Relaxed crystal structures

CaV2O5 (Pmmn), relaxed in r2SCAN+rVV10:
{"group": "Pmmn", "origin": 2, "cell": {"a": 11.272, "b": 3.567, "c": 4.855}, "sites": [["Ca", "2b", 0.25, 0.75, 0.8438], ["V", "4f", 0.4042, 0.25, 0.3817], ["O", "2a", 0.25, 0.25, 0.5361], ["O", "4f", 0.5747, 0.25, 0.4698], ["O", "4f", 0.3783, 0.25, 0.0472]]}

CaV2O5 (Cmcm), relaxed in r2SCAN+rVV10:
{"group": "Cmcm", "cell": {"a": 3.726, "b": 10.967, "c": 11.13}, "sites": [["Ca", "4c", 0, 0.8978, 0.25], ["V", "8f", 0, 0.2022, 0.096], ["O", "8f", 0, 0.0559, 0.117], ["O", "8f", 0, 0.2395, 0.5749], ["O", "4c", 0, 0.2858, 0.25]]}

CdV2O5 (Pmmn), relaxed in r2SCAN+rVV10:
{"group": "Pmmn", "origin": 2, "cell": {"a": 11.385, "b": 3.504, "c": 4.864}, "sites": [["Cd", "2b", 0.25, 0.75, 0.8579], ["V", "4f", 0.4026, 0.25, 0.39], ["O", "2a", 0.25, 0.25, 0.5517], ["O", "4f", 0.573, 0.25, 0.4599], ["O", "4f", 0.3741, 0.25, 0.0561]]}

PbV2O5 (Pmmn), relaxed in r2SCAN+rVV10:
{"group": "Pmmn", "origin": 2, "cell": {"a": 11.299, "b": 3.736, "c": 4.868}, "sites": [["Pb", "2b", 0.25, 0.75, 0.8432], ["V", "4f", 0.4092, 0.25, 0.3763], ["O", "2a", 0.25, 0.25, 0.52], ["O", "4f", 0.5744, 0.25, 0.4955], ["O", "4f", 0.3974, 0.25, 0.0421]]}

SnV2O5 (Pmmn), relaxed in r2SCAN+rVV10:
{"group": "Pmmn", "origin": 2, "cell": {"a": 11.336, "b": 3.725, "c": 4.688}, "sites": [["Sn", "2b", 0.25, 0.75, 0.8069], ["V", "4f", 0.4115, 0.25, 0.3665], ["O", "2a", 0.25, 0.25, 0.5167], ["O", "4f", 0.5781, 0.25, 0.4913], ["O", "4f", 0.4015, 0.25, 0.0222]]}

AgSe2O5 (C2/c), relaxed in PBE+D3:
{"group": "C2/c", "cell": {"a": 12.421, "b": 5.706, "c": 7.522, "beta": 109.87}, "sites": [["Ag", "4a", 0, 0, 0], ["Se", "8f", 0.1415, 0.4217, 0.3278], ["O", "4e", 0, 0.5676, 0.25], ["O", "8f", 0.1341, 0.2445, 0.1444], ["O", "8f", 0.1317, 0.2431, 0.5026]]}

AgSe2O5 (I-4), relaxed in PBE+D3:
{"group": "I-4", "cell": {"a": 7.122, "c": 12.152}, "sites": [["Ag", "4f", 0, 0.5, 0.0023], ["Se", "8g", 0.1607, 0.1779, 0.2104], ["O", "4e", 0, 0, 0.2729], ["O", "8g", 0.3145, 0.0591, 0.1332], ["O", "8g", 0.0023, 0.2928, 0.1312]]}

AgSe2O5 (C2/c), relaxed in PBE+D3:
{"group": "C2/c", "cell": {"a": 6.97, "b": 9.619, "c": 8.978, "beta": 112.22}, "sites": [["Ag", "4c", 0.25, 0.25, 0], ["Se", "8f", 0.2409, 0.5295, 0.208], ["O", "4e", 0, 0.101, 0.25], ["O", "8f", 0.2655, 0.3541, 0.2151], ["O", "8f", 0.2252, 0.5493, 0.3925]]}

CuSe2O5 (C2/c), relaxed in r2SCAN+rVV10:
{"group": "C2/c", "cell": {"a": 7.005, "b": 8.802, "c": 8.664, "beta": 116.33}, "sites": [["Cu", "4c", 0.25, 0.25, 0], ["Se", "8f", 0.2415, 0.541, 0.202], ["O", "4e", 0, 0.119, 0.25], ["O", "8f", 0.2714, 0.3516, 0.2031], ["O", "8f", 0.2418, 0.5567, 0.3963]]}

CuSe2O5 (C2/c), relaxed in r2SCAN:
{"group": "C2/c", "cell": {"a": 7.123, "b": 8.827, "c": 8.715, "beta": 113.26}, "sites": [["Cu", "4c", 0.25, 0.25, 0], ["Se", "8f", 0.2472, 0.5431, 0.2032], ["O", "4e", 0, 0.1181, 0.25], ["O", "8f", 0.2725, 0.3542, 0.2003], ["O", "8f", 0.2363, 0.558, 0.3925]]}
